Relaxed structures from a DFT study of Ag at the Σ9 (221)[1-10] symmetric tilt grain boundary in bcc Mo

They can include metastable forms and reference structures, such as a clean host or a free molecule. Learned potentials proposed many of the starting structures, and made any amorphous part.

A bicrystal and its third vector (AgMo143), relaxed in r2SCAN:
144
Lattice="6.6838 6.6838 -0.0041 -6.6838 6.6838 -0.0041 -0.0001 -0.0158 25.7189" pbc="T T T"
Mo -2.23 5.873 0.527
Mo 2.229 5.873 0.523
Mo -2.228 11.039 0.544
Mo 2.227 11.038 0.549
Mo 0 12.551 0.522
Mo 0 4.356 0.556
Mo -2.227 2.846 0.967
Mo 2.227 2.846 0.963
Mo 0 9.528 0.963
Mo 0 1.432 1.787
Mo -2.232 8.118 1.78
Mo 2.231 8.118 1.784
Mo -4.455 6.61 2.283
Mo 0 6.61 2.283
Mo 4.455 6.61 2.279
Mo -2.228 5.037 2.838
Mo 2.228 5.037 2.834
Mo 0 11.721 2.832
Mo -2.227 10.276 3.244
Mo 2.226 10.276 3.248
Mo 0 3.592 3.255
Mo -4.458 8.796 3.803
Mo 0 8.794 3.804
Mo 4.458 8.796 3.808
Mo 0 0.641 4.365
Mo -2.23 7.326 4.362
Mo 2.229 7.326 4.367
Mo -4.458 5.823 4.88
Mo 0 5.822 4.878
Mo 4.457 5.823 4.876
Mo -2.232 4.334 5.393
Mo 2.231 4.334 5.389
Mo 0 11.015 5.391
Mo 0 2.852 5.926
Mo -2.231 9.532 5.913
Mo 2.231 9.532 5.917
Mo 0 8.045 6.439
Mo -4.461 8.05 6.434
Mo 4.46 8.05 6.438
Mo -2.232 6.557 6.98
Mo 2.231 6.557 6.976
Mo 0 13.246 6.968
Mo -4.463 5.076 7.51
Mo 0 5.075 7.499
Mo 4.462 5.076 7.506
Mo -2.238 3.587 8.028
Mo 2.238 3.587 8.024
Mo 0 10.264 8.006
Mo 0 2.117 8.538
Mo -2.242 8.785 8.516
Mo 2.241 8.785 8.52
Mo -4.462 7.301 9.079
Mo 0 7.27 9.056
Mo 4.461 7.301 9.083
Mo -2.239 5.814 9.597
Mo 2.238 5.814 9.593
Mo 0 12.526 9.573
Mo 0 4.344 10.175
Mo -2.188 11.029 10.16
Mo 2.187 11.03 10.164
Mo -2.242 2.868 10.643
Mo 2.242 2.868 10.639
Mo 0 9.447 10.554
Mo -2.219 8.117 11.047
Mo 0 1.467 11.056
Mo 2.219 8.117 11.051
Mo -4.418 6.546 11.763
Mo 0 6.47 11.772
Mo 4.417 6.546 11.759
Mo -2.261 5.021 12.09
Mo 2.261 5.021 12.085
Ag 0 11.552 12.129
Mo 0 0.761 13.347
Mo -2.226 2.308 13.423
Mo 2.225 2.308 13.418
Mo -2.211 7.458 13.379
Mo 2.211 7.458 13.383
Mo -0.001 8.95 13.383
Mo 0 3.804 13.834
Mo -2.236 10.471 13.847
Mo 2.235 10.471 13.852
Mo -2.232 5.215 14.665
Mo 2.231 5.215 14.661
Mo -0.001 11.905 14.697
Mo -4.454 6.725 15.131
Mo 0 6.743 15.149
Mo 4.453 6.724 15.135
Mo 0 1.606 15.666
Mo -2.232 8.304 15.693
Mo 2.231 8.304 15.697
Mo -2.223 3.051 16.117
Mo 2.222 3.051 16.113
Mo -0.001 9.749 16.127
Mo -4.453 4.541 16.681
Mo 0 4.533 16.673
Mo 4.452 4.541 16.677
Mo -2.227 6.008 17.239
Mo 2.226 6.008 17.234
Mo 0 12.709 17.247
Mo -4.458 7.512 17.733
Mo 0 7.514 17.744
Mo 4.457 7.512 17.737
Mo 0 2.317 18.259
Mo -2.23 9 18.254
Mo 2.229 9 18.258
Mo -2.227 3.802 18.789
Mo 2.226 3.802 18.785
Mo 0 10.491 18.786
Mo -4.456 5.286 19.312
Mo 0 5.285 19.308
Mo 4.455 5.286 19.308
Mo 0 0.095 19.848
Mo -2.229 6.777 19.839
Mo 2.228 6.777 19.843
Mo -4.456 8.258 20.362
Mo 0 8.257 20.366
Mo 4.455 8.258 20.366
Mo 0 3.068 20.881
Mo -2.227 9.752 20.875
Mo 2.227 9.752 20.879
Mo -2.227 4.543 21.4
Mo 2.226 4.543 21.396
Mo 0 11.227 21.397
Mo -4.456 6.041 21.949
Mo 0 6.04 21.947
Mo 4.455 6.041 21.945
Mo 0 0.831 22.463
Mo -2.229 7.516 22.453
Mo 2.228 7.516 22.457
Mo -2.228 2.311 23.024
Mo 2.227 2.311 23.02
Mo 0 8.995 23.021
Mo 0 3.794 23.51
Mo -2.23 10.478 23.501
Mo 2.229 10.478 23.505
Mo -2.228 5.22 23.917
Mo 2.228 5.22 23.913
Mo 0 11.904 23.909
Mo -4.457 6.844 24.631
Mo -0.001 6.837 24.628
Mo 4.456 6.844 24.635
Mo 0 1.633 24.939
Mo -2.226 8.311 24.927
Mo 2.226 8.311 24.931

A bicrystal and its third vector (Mo144), relaxed in r2SCAN:
144
Lattice="6.6838 6.6838 0 -6.6838 6.6838 0 0 0 25.7037" pbc="T T T"
Mo -2.228 5.874 0.524
Mo 2.228 5.874 0.524
Mo 0 12.558 0.524
Mo 0 4.357 0.552
Mo -2.228 11.041 0.552
Mo 2.228 11.041 0.552
Mo -2.228 2.849 0.969
Mo 2.228 2.849 0.969
Mo 0 9.533 0.969
Mo 0 1.436 1.785
Mo -2.228 8.119 1.785
Mo 2.228 8.119 1.785
Mo -4.456 6.61 2.279
Mo 0 6.61 2.279
Mo 4.456 6.61 2.279
Mo -2.228 5.037 2.833
Mo 2.228 5.037 2.833
Mo 0 11.72 2.833
Mo 0 3.592 3.253
Mo -2.228 10.276 3.253
Mo 2.228 10.276 3.253
Mo -4.456 8.793 3.808
Mo 0 8.793 3.808
Mo 4.456 8.793 3.808
Mo 0 0.641 4.368
Mo -2.228 7.324 4.368
Mo 2.228 7.324 4.368
Mo -4.456 5.821 4.877
Mo 0 5.821 4.877
Mo 4.456 5.821 4.877
Mo -2.228 4.334 5.391
Mo 2.228 4.334 5.391
Mo 0 11.018 5.391
Mo 0 2.847 5.919
Mo -2.228 9.53 5.919
Mo 2.228 9.53 5.919
Mo -4.456 8.049 6.44
Mo 0 8.049 6.44
Mo 4.456 8.049 6.44
Mo -2.228 6.557 6.977
Mo 2.228 6.557 6.977
Mo 0 13.241 6.977
Mo -4.456 5.077 7.499
Mo 0 5.077 7.499
Mo 4.456 5.077 7.499
Mo -2.228 3.582 8.014
Mo 2.228 3.582 8.014
Mo 0 10.266 8.014
Mo 0 2.107 8.531
Mo -2.228 8.791 8.531
Mo 2.228 8.791 8.531
Mo -4.456 7.294 9.081
Mo 0 7.294 9.081
Mo 4.456 7.294 9.081
Mo -2.228 5.819 9.591
Mo 2.228 5.819 9.591
Mo 0 12.502 9.591
Mo 0 4.338 10.156
Mo -2.228 11.022 10.156
Mo 2.228 11.022 10.156
Mo -2.228 2.856 10.639
Mo 2.228 2.856 10.639
Mo 0 9.54 10.639
Mo 0 1.431 11.047
Mo -2.228 8.115 11.047
Mo 2.228 8.115 11.047
Mo -4.456 6.492 11.766
Mo 0 6.492 11.766
Mo 4.456 6.492 11.766
Mo -2.228 5.021 12.066
Mo 2.228 5.021 12.066
Mo 0 11.705 12.066
Mo 0 0.81 13.376
Mo -2.228 2.327 13.404
Mo 2.228 2.327 13.404
Mo -2.228 7.494 13.376
Mo 2.228 7.494 13.376
Mo 0 9.011 13.404
Mo 0 3.835 13.821
Mo -2.228 10.519 13.821
Mo 2.228 10.519 13.821
Mo -2.228 5.248 14.636
Mo 2.228 5.248 14.636
Mo 0 11.932 14.636
Mo -4.456 6.758 15.131
Mo 0 6.758 15.131
Mo 4.456 6.758 15.131
Mo 0 1.647 15.685
Mo -2.228 8.331 15.685
Mo 2.228 8.331 15.685
Mo -2.228 3.092 16.105
Mo 2.228 3.092 16.105
Mo 0 9.775 16.105
Mo -4.456 4.574 16.659
Mo 0 4.574 16.659
Mo 4.456 4.574 16.659
Mo -2.228 6.043 17.22
Mo 2.228 6.043 17.22
Mo 0 12.727 17.22
Mo -4.456 7.547 17.729
Mo 0 7.547 17.729
Mo 4.456 7.547 17.729
Mo 0 2.35 18.243
Mo -2.228 9.033 18.243
Mo 2.228 9.033 18.243
Mo -2.228 3.837 18.77
Mo 2.228 3.837 18.77
Mo 0 10.521 18.77
Mo -4.456 5.318 19.291
Mo 0 5.318 19.291
Mo 4.456 5.318 19.291
Mo 0 0.127 19.829
Mo -2.228 6.81 19.829
Mo 2.228 6.81 19.829
Mo -4.456 8.29 20.351
Mo 0 8.29 20.351
Mo 4.456 8.29 20.351
Mo 0 3.102 20.866
Mo -2.228 9.785 20.866
Mo 2.228 9.785 20.866
Mo -2.228 4.577 21.383
Mo 2.228 4.577 21.383
Mo 0 11.261 21.383
Mo -4.456 6.074 21.932
Mo 0 6.074 21.932
Mo 4.456 6.074 21.932
Mo 0 0.865 22.443
Mo -2.228 7.549 22.443
Mo 2.228 7.549 22.443
Mo -2.228 2.346 23.008
Mo 2.228 2.346 23.008
Mo 0 9.029 23.008
Mo 0 3.827 23.491
Mo -2.228 10.511 23.491
Mo 2.228 10.511 23.491
Mo -2.228 5.252 23.899
Mo 2.228 5.252 23.899
Mo 0 11.936 23.899
Mo -4.456 6.875 24.618
Mo 0 6.875 24.618
Mo 4.456 6.875 24.618
Mo 0 1.663 24.917
Mo -2.228 8.347 24.917
Mo 2.228 8.347 24.917

A bicrystal and its third vector (Mo48), relaxed in r2SCAN:
{"group": "Cmc2_1", "cell": {"a": 4.456, "b": 13.368, "c": 25.703}, "sites": [["Mo", "4a", 0, 0.0094, 0.7715], ["Mo", "4a", 0, 0.0477, 0.1699], ["Mo", "4a", 0, 0.0605, 0.5203], ["Mo", "4a", 0, 0.0645, 0.8732], ["Mo", "4a", 0, 0.1073, 0.4298], ["Mo", "4a", 0, 0.1074, 0.0694], ["Mo", "4a", 0, 0.1233, 0.6102], ["Mo", "4a", 0, 0.1245, 0.9694], ["Mo", "4a", 0, 0.1578, 0.3319], ["Mo", "4a", 0, 0.1758, 0.7097], ["Mo", "4a", 0, 0.2129, 0.2303], ["Mo", "4a", 0, 0.2319, 0.8118], ["Mo", "4a", 0, 0.2687, 0.1265], ["Mo", "4a", 0, 0.2862, 0.9138], ["Mo", "4a", 0, 0.2868, 0.5378], ["Mo", "4a", 0, 0.3246, 0.3952], ["Mo", "4a", 0, 0.3258, 0.0215], ["Mo", "4a", 0, 0.3423, 0.648], ["Mo", "4a", 0, 0.3799, 0.2918], ["Mo", "4a", 0, 0.3978, 0.7505], ["Mo", "4a", 0, 0.4354, 0.1897], ["Mo", "4a", 0, 0.4542, 0.8533], ["Mo", "4a", 0, 0.4859, 0.4579], ["Mo", "4a", 0, 0.4941, 0.0885]]}
